Relaxed structures from a DFT study of Sb on Ge's site at the perfect screw dislocation in Ge (Fd-3m)

They can include metastable forms and reference structures, such as a clean host or a free molecule. Learned potentials proposed many of the starting structures, and made any amorphous part.

The defect in the dipole's cell (Ge575Sb, charge -1), relaxed in r2SCAN:
576
Lattice="21.2816 -19.7002 2.0054 20.7081 19.7002 -2.014 0 0 16.0607" pbc="T T T"
Ge 30.172 10.258 -0.995
Ge 27.837 9.486 -0.764
Ge 13.867 6.9 -0.658
Ge 13.874 9.358 -0.723
Ge 25.52 6.199 -0.555
Ge 16.19 10.201 -0.583
Ge 23.175 10.289 -0.562
Ge 16.191 12.661 -0.555
Ge 25.489 13.595 -0.602
Ge 18.554 6.136 -0.487
Ge 20.867 6.983 -0.473
Ge 20.859 9.442 -0.518
Ge 23.169 12.749 -0.513
Ge 18.505 13.506 -0.472
Ge 18.585 3.679 -0.338
Ge 18.483 15.964 -0.334
Ge 20.786 16.823 -0.312
Ge 20.722 19.278 -0.058
Ge 14.188 -0.475 0.05
Ge 16.446 0.378 -0.033
Ge 40.819 0.405 -0.001
Ge 5.84 0.476 0.096
Ge 25.748 -3.663 0.4
Ge 14.115 -2.939 0.37
Ge 29.973 0.652 0.405
Ge 5.714 2.922 0.379
Ge 36.087 3.637 0.389
Ge 33.765 2.801 0.548
Ge 28.067 -2.815 0.562
Ge 8.047 3.669 0.628
Ge 11.827 -6.295 0.748
Ge 11.836 -3.876 0.664
Ge 8.047 6.148 0.734
Ge 30.458 -6.979 0.88
Ge 31.349 6.982 0.9
Ge 10.361 9.413 1.012
Ge 31.356 9.439 0.964
Ge 9.472 -6.984 1.091
Ge 10.361 6.947 1.094
Ge 32.779 -6.186 1.232
Ge 28.99 6.302 1.237
Ge 12.698 10.184 1.239
Ge 28.963 3.886 1.342
Ge 26.675 10.295 1.294
Ge 32.797 -3.708 1.365
Ge 7.067 -2.769 1.441
Ge 12.754 2.795 1.408
Ge 15.052 6.102 1.398
Ge 17.365 9.397 1.441
Ge 24.349 9.476 1.429
Ge 26.676 12.763 1.353
Ge 15.018 13.476 1.44
Ge 22.041 6.168 1.543
Ge 17.372 6.939 1.493
Ge 24.354 7.017 1.463
Ge 19.681 10.242 1.488
Ge 19.673 12.7 1.53
Ge 21.985 13.547 1.519
Ge 4.754 -3.637 1.568
Ge 35.126 -2.95 1.578
Ge 26.693 2.928 1.606
Ge 15.072 3.641 1.553
Ge 10.754 -0.57 1.674
Ge 19.757 2.856 1.706
Ge 22.062 3.708 1.686
Ge 21.954 16.004 1.664
Ge 35.012 -0.509 1.888
Ge 26.617 0.463 1.919
Ge 17.539 -0.455 2.035
Ge 24.364 -0.398 2
Ge 2.295 0.44 1.988
Ge 12.971 0.369 1.966
Ge 19.839 0.403 1.981
Ge 37.32 0.376 1.986
Ge 6.972 -0.34 2.128
Ge 20.045 -16.84 2.271
Ge 22.348 -15.983 2.293
Ge 22.234 -3.699 2.299
Ge 17.594 -2.911 2.273
Ge 24.538 -2.845 2.34
Ge 37.261 2.827 2.348
Ge 22.321 -13.525 2.432
Ge 19.955 -7 2.438
Ge 22.268 -6.156 2.448
Ge 15.288 -3.756 2.379
Ge 4.545 3.742 2.391
Ge 17.661 -12.759 2.477
Ge 24.635 -12.685 2.513
Ge 17.65 -10.299 2.529
Ge 24.633 -10.225 2.544
Ge 19.967 -9.458 2.481
Ge 15.301 -6.212 2.523
Ge 15.341 -13.597 2.571
Ge 26.954 -6.924 2.621
Ge 10.625 -2.896 2.609
Ge 12.984 -9.496 2.738
Ge 26.949 -9.382 2.685
Ge 12.989 -7.045 2.742
Ge 29.309 -3.654 2.695
Ge 32.536 3.66 2.684
Ge 29.291 -6.128 2.823
Ge 9.202 3.006 2.762
Ge 32.541 6.124 2.83
Ge 9.103 0.596 3.049
Ge 30.072 0.625 3.022
Ge 30.173 10.274 3.027
Ge 33.986 -7.064 3.238
Ge 8.301 -6.125 3.167
Ge 11.55 6.109 3.172
Ge 8.317 -3.653 3.288
Ge 30.188 3.038 3.262
Ge 11.552 3.64 3.318
Ge 27.835 7.037 3.305
Ge 13.869 9.389 3.299
Ge 27.841 9.494 3.286
Ge 31.616 -2.897 3.372
Ge 13.874 6.925 3.364
Ge 16.193 10.208 3.432
Ge 25.485 13.582 3.401
Ge 18.547 6.128 3.526
Ge 25.517 6.208 3.47
Ge 20.862 6.976 3.538
Ge 20.856 9.435 3.494
Ge 23.172 10.28 3.452
Ge 16.188 12.665 3.459
Ge 23.167 12.74 3.499
Ge 18.5 13.513 3.545
Ge 36.292 -3.766 3.587
Ge 3.549 -2.836 3.635
Ge 16.264 2.816 3.621
Ge 25.527 3.751 3.606
Ge 38.598 -2.914 3.696
Ge 23.227 2.895 3.718
Ge 18.574 3.669 3.674
Ge 18.48 15.973 3.684
Ge 20.783 16.826 3.708
Ge 38.549 -0.455 3.937
Ge 27.94 -0.345 3.877
Ge 3.383 -0.392 3.985
Ge 20.997 -0.422 4.022
Ge 16.309 0.37 3.989
Ge 23.276 0.441 3.995
Ge 33.971 0.378 3.995
Ge 40.846 0.404 3.988
Ge 20.704 19.279 3.985
Ge 13.99 -0.491 4.099
Ge 5.639 0.462 4.076
Ge 23.523 -16.807 4.274
Ge 18.867 -16.028 4.313
Ge 18.762 -3.732 4.298
Ge 21.067 -2.877 4.275
Ge 31.763 -0.574 4.313
Ge 18.789 -6.189 4.438
Ge 25.739 -3.644 4.413
Ge 14.114 -2.939 4.384
Ge 5.712 2.923 4.394
Ge 36.067 3.645 4.419
Ge 18.834 -13.567 4.462
Ge 25.807 -13.502 4.524
Ge 21.149 -12.721 4.451
Ge 21.14 -10.26 4.491
Ge 23.459 -9.419 4.536
Ge 16.475 -7.028 4.519
Ge 23.451 -6.956 4.482
Ge 28.053 -2.778 4.546
Ge 14.165 -12.783 4.63
Ge 16.48 -9.487 4.553
Ge 25.77 -6.111 4.58
Ge 11.781 -3.687 4.64
Ge 33.752 2.799 4.586
Ge 28.129 -12.688 4.696
Ge 14.165 -10.329 4.696
Ge 28.129 -10.231 4.709
Ge 11.782 -6.166 4.75
Ge 7.991 3.857 4.683
Ge 8.002 6.277 4.764
Ge 30.465 -6.991 4.897
Ge 31.354 6.964 4.906
Ge 30.459 -9.451 4.967
Ge 10.365 9.422 5.027
Ge 31.353 9.426 4.974
Ge 9.467 -6.963 5.117
Ge 10.357 6.962 5.102
Ge 32.821 -6.301 5.226
Ge 32.842 -3.879 5.31
Ge 29.035 6.17 5.261
Ge 12.696 10.2 5.28
Ge 26.655 10.324 5.312
Ge 7.075 -2.81 5.422
Ge 29.021 3.694 5.382
Ge 15.051 6.085 5.412
Ge 24.342 9.476 5.447
Ge 26.658 12.778 5.374
Ge 12.764 2.756 5.453
Ge 17.37 6.933 5.509
Ge 24.344 7.017 5.481
Ge 17.365 9.395 5.456
Ge 19.683 10.24 5.502
Ge 19.677 12.701 5.541
Ge 15.021 13.474 5.461
Ge 21.993 13.551 5.532
Ge 4.759 -3.658 5.569
Ge 35.12 -2.945 5.591
Ge 26.695 2.931 5.62
Ge 15.08 3.619 5.573
Ge 22.031 6.172 5.558
Ge 9.071 0.55 5.691
Ge 19.749 2.858 5.719
Ge 22.053 3.714 5.699
Ge 21.965 16.011 5.676
Ge 35.192 -0.486 5.903
Ge 26.807 0.484 5.898
Ge 17.532 -0.458 6.002
Ge 6.855 -0.388 5.992
Ge 24.498 -0.389 6.006
Ge 19.814 0.403 5.972
Ge 37.447 0.376 6
Ge 12.854 0.323 6.129
Ge 2.294 0.437 6.056
Ge 20.051 -16.843 6.282
Ge 22.355 -15.993 6.304
Ge 22.243 -3.689 6.318
Ge 17.585 -2.912 6.28
Ge 22.327 -13.534 6.446
Ge 15.283 -3.761 6.399
Ge 24.552 -2.838 6.364
Ge 37.28 2.822 6.352
Ge 4.543 3.74 6.403
Ge 17.658 -12.754 6.495
Ge 24.641 -12.691 6.528
Ge 17.652 -10.295 6.545
Ge 19.968 -9.453 6.499
Ge 19.959 -6.994 6.457
Ge 15.3 -6.217 6.531
Ge 22.274 -6.149 6.465
Ge 15.34 -13.594 6.599
Ge 24.632 -10.234 6.558
Ge 26.949 -6.954 6.627
Ge 9.202 2.873 6.629
Ge 12.977 -9.495 6.722
Ge 26.957 -9.419 6.692
Ge 12.979 -7.036 6.706
Ge 29.273 -3.667 6.671
Ge 32.504 3.644 6.717
Ge 29.272 -6.137 6.828
Ge 10.626 -3.024 6.772
Ge 32.523 6.116 6.85
Ge 31.73 -0.617 6.951
Ge 30.171 10.26 7.037
Ge 10.726 -0.615 7.062
Ge 8.28 -6.121 7.193
Ge 31.623 -3.03 7.229
Ge 11.529 6.103 7.18
Ge 33.983 -7.046 7.291
Ge 8.277 -3.655 7.335
Ge 11.512 3.631 7.301
Ge 27.829 7.041 7.267
Ge 13.875 9.354 7.306
Ge 27.836 9.49 7.27
Ge 30.193 2.903 7.4
Ge 13.868 6.897 7.372
Ge 16.191 10.2 7.447
Ge 25.488 13.596 7.43
Ge 18.554 6.136 7.544
Ge 25.518 6.201 7.477
Ge 20.858 9.443 7.514
Ge 23.174 10.289 7.47
Ge 16.192 12.659 7.473
Ge 23.169 12.75 7.519
Ge 36.292 -3.771 7.589
Ge 3.57 -2.84 7.641
Ge 16.281 2.824 7.648
Ge 25.526 3.745 7.624
Ge 20.867 6.983 7.559
Ge 18.505 13.505 7.558
Ge 38.592 -2.914 7.718
Ge 23.222 2.894 7.725
Ge 18.584 3.68 7.694
Ge 18.484 15.963 7.695
Ge 20.787 16.822 7.718
Ge 33.865 0.329 7.85
Ge 38.545 -0.459 7.991
Ge 3.526 -0.391 8.008
Ge 20.975 -0.422 8.011
Ge 27.835 -0.388 8.016
Ge 16.446 0.378 7.999
Ge 23.273 0.437 7.961
Ge 40.823 0.405 8.026
Ge 20.725 19.277 7.97
Ge 14.188 -0.475 8.081
Ge 5.841 0.476 8.126
Ge 23.518 -16.805 8.299
Ge 18.876 -16.022 8.324
Ge 18.754 -3.727 8.31
Ge 21.059 -2.876 8.287
Ge 30.048 0.565 8.281
Ge 25.745 -3.666 8.429
Ge 14.115 -2.938 8.401
Ge 5.714 2.922 8.409
Ge 36.072 3.624 8.417
Ge 18.84 -13.565 8.474
Ge 25.81 -13.502 8.548
Ge 21.153 -12.721 8.461
Ge 21.142 -10.263 8.504
Ge 23.459 -9.421 8.549
Ge 16.466 -7.03 8.535
Ge 23.449 -6.963 8.497
Ge 18.78 -6.186 8.452
Ge 14.146 -12.774 8.648
Ge 16.473 -9.489 8.569
Ge 25.768 -6.127 8.591
Ge 28.06 -2.815 8.576
Ge 33.76 2.752 8.562
Ge 14.146 -10.306 8.708
Ge 11.836 -3.875 8.694
Ge 8.047 3.669 8.658
Ge 28.123 -12.668 8.763
Ge 28.125 -10.215 8.754
Ge 11.826 -6.294 8.779
Ge 8.046 6.147 8.764
Ge 30.46 -6.98 8.903
Ge 31.351 6.976 8.927
Ge 30.463 -9.446 8.983
Ge 10.36 9.413 9.041
Ge 31.357 9.435 8.992
Ge 9.472 -6.982 9.122
Ge 10.361 6.947 9.124
Ge 32.782 -6.194 9.248
Ge 32.803 -3.721 9.336
Ge 28.996 6.286 9.259
Ge 12.699 10.181 9.267
Ge 26.674 10.297 9.327
Ge 12.753 2.796 9.439
Ge 28.98 3.866 9.352
Ge 15.052 6.103 9.43
Ge 26.676 12.764 9.385
Ge 7.067 -2.768 9.472
Ge 17.371 6.939 9.524
Ge 24.354 7.018 9.494
Ge 17.364 9.398 9.472
Ge 24.348 9.476 9.461
Ge 19.68 10.242 9.52
Ge 15.017 13.472 9.468
Ge 4.753 -3.636 9.6
Ge 35.125 -2.954 9.601
Ge 26.703 2.927 9.63
Ge 15.071 3.642 9.585
Ge 22.04 6.169 9.574
Ge 19.672 12.701 9.561
Ge 21.984 13.547 9.551
Ge 10.753 -0.569 9.705
Ge 19.757 2.857 9.738
Ge 22.061 3.709 9.717
Ge 21.953 16.004 9.696
Ge 35.018 -0.508 9.86
Ge 26.629 0.463 9.937
Ge 24.373 -0.398 10.026
Ge 2.297 0.44 10.017
Ge 12.97 0.369 9.997
Ge 19.838 0.403 10.014
Ge 37.325 0.376 10.001
Ge 17.539 -0.455 10.067
Ge 6.971 -0.34 10.159
Ge 20.045 -16.841 10.299
Ge 22.349 -15.984 10.322
Ge 22.234 -3.7 10.329
Ge 17.593 -2.912 10.304
Ge 15.287 -3.756 10.41
Ge 24.538 -2.845 10.367
Ge 37.261 2.826 10.372
Ge 4.545 3.742 10.421
Ge 22.321 -13.526 10.462
Ge 17.655 -12.764 10.507
Ge 24.635 -12.686 10.543
Ge 19.965 -9.461 10.511
Ge 19.954 -7.001 10.468
Ge 22.268 -6.157 10.478
Ge 15.336 -13.608 10.6
Ge 17.648 -10.304 10.559
Ge 24.632 -10.227 10.574
Ge 26.952 -6.929 10.648
Ge 15.301 -6.212 10.554
Ge 10.624 -2.896 10.639
Ge 26.948 -9.385 10.714
Ge 29.298 -3.666 10.705
Ge 32.545 3.645 10.696
Ge 12.984 -9.497 10.768
Ge 12.989 -7.046 10.773
Ge 29.289 -6.137 10.847
Ge 9.201 3.007 10.792
Ge 30.068 0.613 10.905
Ge 32.542 6.112 10.856
Ge 9.103 0.597 11.08
Ge 30.175 10.271 11.055
Ge 8.3 -6.124 11.198
Ge 11.549 6.11 11.203
Ge 33.987 -7.068 11.257
Ge 8.316 -3.652 11.319
Ge 30.2 3.013 11.271
Ge 11.551 3.641 11.349
Ge 27.842 7.026 11.33
Ge 13.867 9.393 11.33
Ge 27.844 9.486 11.314
Ge 31.625 -2.961 11.355
Ge 13.873 6.928 11.396
Ge 25.484 13.582 11.432
Ge 25.521 6.206 11.498
Ge 20.855 9.436 11.525
Ge 16.192 10.209 11.463
Ge 23.171 10.281 11.483
Ge 16.186 12.665 11.49
Ge 23.167 12.74 11.53
Ge 36.293 -3.77 11.607
Ge 25.534 3.748 11.631
Ge 18.546 6.129 11.557
Ge 20.861 6.976 11.569
Ge 18.499 13.513 11.576
Ge 38.598 -2.916 11.724
Ge 3.547 -2.836 11.666
Ge 16.263 2.816 11.652
Ge 23.233 2.894 11.747
Ge 18.573 3.669 11.705
Ge 18.478 15.974 11.715
Ge 20.781 16.827 11.739
Ge 27.967 -0.348 11.885
Ge 38.552 -0.457 11.954
Ge 3.382 -0.391 12.017
Ge 16.307 0.37 12.02
Ge 23.286 0.44 12.022
Ge 34.026 0.394 11.988
Ge 40.849 0.403 12.014
Ge 20.7 19.279 12.016
Ge 31.818 -0.596 12.08
Ge 13.989 -0.492 12.13
Ge 21.003 -0.422 12.052
Ge 5.638 0.463 12.107
Ge 23.524 -16.807 12.303
Ge 18.867 -16.029 12.342
Ge 18.763 -3.732 12.329
Ge 21.068 -2.877 12.305
Ge 25.74 -3.646 12.439
Ge 14.113 -2.94 12.415
Ge 5.712 2.924 12.425
Ge 36.072 3.645 12.445
Ge 18.833 -13.569 12.491
Ge 21.149 -12.722 12.481
Ge 21.139 -10.261 12.521
Ge 16.476 -7.029 12.549
Ge 23.451 -6.957 12.512
Ge 18.789 -6.189 12.469
Ge 25.807 -13.502 12.554
Ge 16.479 -9.489 12.582
Ge 23.458 -9.42 12.565
Ge 25.77 -6.113 12.608
Ge 28.056 -2.781 12.56
Ge 33.755 2.801 12.611
Ge 14.163 -12.787 12.658
Ge 28.129 -12.689 12.726
Ge 14.164 -10.332 12.725
Ge 28.128 -10.232 12.739
Ge 11.781 -3.688 12.671
Ge 7.991 3.858 12.714
Ge 11.782 -6.167 12.78
Ge 8.001 6.277 12.795
Ge 30.462 -6.993 12.925
Ge 31.357 6.958 12.931
Ge 30.458 -9.453 12.996
Ge 31.354 9.422 13.002
Ge 9.466 -6.965 13.146
Ge 10.356 6.964 13.134
Ge 10.364 9.424 13.058
Ge 32.823 -6.314 13.249
Ge 32.851 -3.892 13.321
Ge 29.041 6.155 13.286
Ge 12.693 10.205 13.313
Ge 26.658 10.32 13.339
Ge 29.029 3.674 13.399
Ge 15.051 6.087 13.443
Ge 26.659 12.775 13.403
Ge 7.074 -2.809 13.453
Ge 12.763 2.756 13.484
Ge 17.37 6.934 13.54
Ge 24.346 7.015 13.51
Ge 17.364 9.396 13.486
Ge 24.344 9.474 13.476
Ge 19.683 10.241 13.533
Ge 15.019 13.475 13.493
Ge 4.758 -3.657 13.6
Ge 35.126 -2.955 13.619
Ge 26.7 2.928 13.646
Ge 15.079 3.62 13.604
Ge 22.033 6.172 13.587
Ge 19.677 12.701 13.572
Ge 21.992 13.551 13.562
Ge 9.07 0.55 13.722
Ge 19.751 2.857 13.748
Ge 22.056 3.713 13.727
Ge 21.964 16.011 13.707
Ge 35.216 -0.495 13.909
Ge 26.831 0.482 13.915
Ge 17.535 -0.458 14.031
Ge 6.854 -0.387 14.023
Ge 24.514 -0.39 14.033
Ge 19.817 0.402 14.001
Ge 37.466 0.379 14.024
Ge 2.291 0.437 14.087
Ge 12.853 0.323 14.16
Ge 20.051 -16.845 14.31
Ge 22.355 -15.994 14.333
Ge 22.246 -3.689 14.347
Ge 17.586 -2.912 14.31
Ge 15.283 -3.762 14.429
Ge 24.558 -2.838 14.393
Ge 37.284 2.825 14.379
Ge 4.542 3.741 14.434
Ge 22.326 -13.535 14.476
Ge 17.658 -12.755 14.525
Ge 19.969 -9.453 14.529
Ge 19.961 -6.994 14.487
Ge 22.276 -6.148 14.495
Ge 15.34 -13.593 14.628
Ge 24.64 -12.693 14.559
Ge 17.652 -10.295 14.576
Ge 24.629 -10.237 14.589
Ge 15.301 -6.218 14.561
Ge 26.954 -9.426 14.723
Ge 12.979 -7.037 14.736
Ge 26.941 -6.962 14.658
Ge 29.239 -3.689 14.699
Ge 9.201 2.874 14.659
Ge 32.502 3.65 14.746
Ge 12.977 -9.497 14.752
Ge 10.625 -3.024 14.802
Ge 29.264 -6.155 14.86
Sb 31.701 -0.576 14.918
Ge 32.521 6.122 14.884
Ge 10.725 -0.615 15.092
Ge 8.28 -6.122 15.223
Ge 11.529 6.104 15.21
Ge 33.978 -7.037 15.328
Ge 31.608 -3.16 15.273
Ge 11.511 3.631 15.331
Ge 27.832 7.035 15.293
Ge 8.277 -3.655 15.364
Ge 30.187 2.94 15.453
Ge 36.29 -3.769 15.626
Ge 3.569 -2.839 15.671
Ge 16.282 2.823 15.677
Ge 25.528 3.742 15.652
Ge 38.591 -2.912 15.75
Ge 23.224 2.893 15.754
Ge 33.998 0.398 15.9
Ge 38.538 -0.458 16.03
Ge 3.523 -0.391 16.039
Ge 20.98 -0.422 16.039
Ge 23.281 0.436 15.987
Ge 27.822 -0.39 16.058
Ge 23.517 -16.805 16.33
Ge 18.756 -3.726 16.34
Ge 21.062 -2.876 16.317
Ge 18.88 -16.021 16.354
Ge 18.841 -13.563 16.504
Ge 21.154 -12.72 16.491
Ge 21.143 -10.261 16.535
Ge 23.45 -6.961 16.529
Ge 18.782 -6.186 16.483
Ge 25.809 -13.502 16.579
Ge 16.474 -9.488 16.599
Ge 23.46 -9.42 16.58
Ge 16.467 -7.029 16.565
Ge 25.77 -6.125 16.623
Ge 14.148 -12.772 16.679
Ge 14.147 -10.304 16.739
Ge 28.123 -12.667 16.794
Ge 28.125 -10.214 16.786
Ge 30.462 -9.445 17.016
